Relaxed crystal structures

Sr8O7(O2) (Immm), no spin, relaxed in r2SCAN+U:
{"group": "Immm", "cell": {"a": 7.502, "b": 7.537, "c": 10.203}, "sites": [["Sr", "4i", 0, 0, 0.254], ["Sr", "4j", 0.5, 0, 0.2618], ["Sr", "8n", 0.2643, 0.232, 0], ["O", "2a", 0, 0, 0], ["O", "2b", 0, 0.5, 0.5], ["O", "2c", 0.5, 0.5, 0], ["O", "4f", 0.0974, 0.5, 0], ["O", "8k", 0.25, 0.25, 0.25]]}
